Relaxed surfaces of Ni5Al6 (Immm)

Miller indices refer to the conventional cell with roughly a = 4.0 Å, b = 5.8 Å, c = 11.9 Å. A slab's termination, or an adsorbate's site, needn't be the most stable one. Unless it was free, the lattice is the bulk crystal's, which may come from another functional.

A (121) slab (60 Al and 50 Ni atoms), relaxed in r2SCAN:
110
Lattice="8.9375 0 0 3.4078 13.4116 0 0 0 25.5843" pbc="T T F"
Al 9.75 7.035 7.19
Ni 8.06 8.646 7.283
Al 6.302 10.295 7.457
Al 8.898 10.825 7.727
Al 1.767 0.654 7.809
Al 7.141 4.043 7.85
Al 3.514 7.399 7.801
Ni 5.444 5.765 7.898
Ni 7.081 12.497 7.949
Ni 10.645 9.075 7.961
Ni 8.924 2.33 8.055
Al 9.818 4.506 8.448
Al 11.52 11.304 8.447
Al 4.43 1.276 8.526
Al 6.169 7.906 8.519
Ni 7.997 6.219 8.612
Ni 4.273 9.546 8.607
Ni 2.508 2.756 8.679
Ni 9.622 12.934 8.707
Al 3.617 4.873 9.133
Al 5.187 11.754 9.282
Al 7.093 1.686 9.387
Ni 1.764 6.611 9.378
Ni 12.311 13.395 9.352
Al 8.814 8.445 9.479
Ni 8.061 3.902 10.111
Al 6.168 5.438 10.103
Ni 4.368 7.148 10.129
Ni 9.781 10.601 10.099
Al 7.851 12.119 10.117
Ni 2.655 0.459 10.184
Al 0.801 2.125 10.226
Al 2.53 8.834 10.173
Al 3.59 2.679 10.8
Al 5.3 9.387 10.774
Ni 5.266 0.924 10.856
Ni 1.749 4.356 10.86
Al 8.875 6.06 10.902
Ni 6.979 7.619 10.886
Ni 3.425 11.058 10.883
Al 10.568 12.778 10.915
Al 6.228 3.11 11.565
Ni 4.38 4.835 11.619
Al 7.934 9.818 11.608
Al 2.565 6.538 11.726
Ni 6.084 11.525 11.663
Al 4.253 13.24 11.718
Ni 1.808 2.034 12.399
Al 8.854 3.587 12.385
Ni 7.068 5.318 12.448
Ni 3.507 8.747 12.38
Al 10.541 10.285 12.391
Ni 8.76 12.009 12.437
Al 3.513 0.27 12.473
Al 5.2 6.973 12.456
Al 6.249 0.809 13.111
Ni 4.409 2.481 13.148
Al 7.97 7.517 13.128
Ni 6.101 9.172 13.136
Al 2.629 4.205 13.194
Ni 9.663 5.743 13.204
Al 4.316 10.903 13.199
Ni 11.361 12.456 13.186
Al 8.916 1.25 13.866
Ni 7.086 2.965 13.922
Al 10.604 7.952 13.858
Al 5.236 4.672 13.976
Ni 8.79 9.655 13.965
Al 6.942 11.38 14.019
Ni 4.496 0.155 14.729
Al 2.602 1.712 14.67
Ni 9.745 3.432 14.701
Ni 6.191 6.871 14.698
Al 4.295 8.431 14.682
Ni 11.42 10.134 14.725
Al 7.869 5.103 14.81
Al 9.58 11.811 14.785
Ni 7.107 0.619 15.4
Al 1.702 5.656 15.412
Al 3.431 12.365 15.359
Al 5.319 2.371 15.467
Ni 3.389 3.89 15.486
Ni 8.802 7.342 15.456
Al 7.002 9.052 15.481
Ni 5.108 10.589 15.473
Al 4.355 6.045 16.106
Ni 0.858 1.095 16.233
Ni 2.468 7.879 16.206
Al 6.076 12.804 16.197
Al 7.983 2.736 16.302
Al 9.553 9.617 16.452
Ni 3.548 1.556 16.878
Ni 10.662 11.734 16.905
Ni 8.897 4.944 16.978
Ni 5.172 8.271 16.972
Al 1.65 3.186 17.137
Al 7.001 6.584 17.066
Al 3.352 9.984 17.137
Al 8.739 13.214 17.059
Ni 4.245 12.16 17.53
Ni 6.088 1.993 17.636
Ni 2.525 5.415 17.623
Ni 7.726 8.726 17.686
Al 6.028 10.447 17.735
Al 7.995 0.425 17.776
Al 9.656 7.091 17.784
Al 4.271 3.665 17.857
Al 6.868 4.195 18.127
Ni 5.11 5.844 18.302
Al 3.42 7.455 18.394
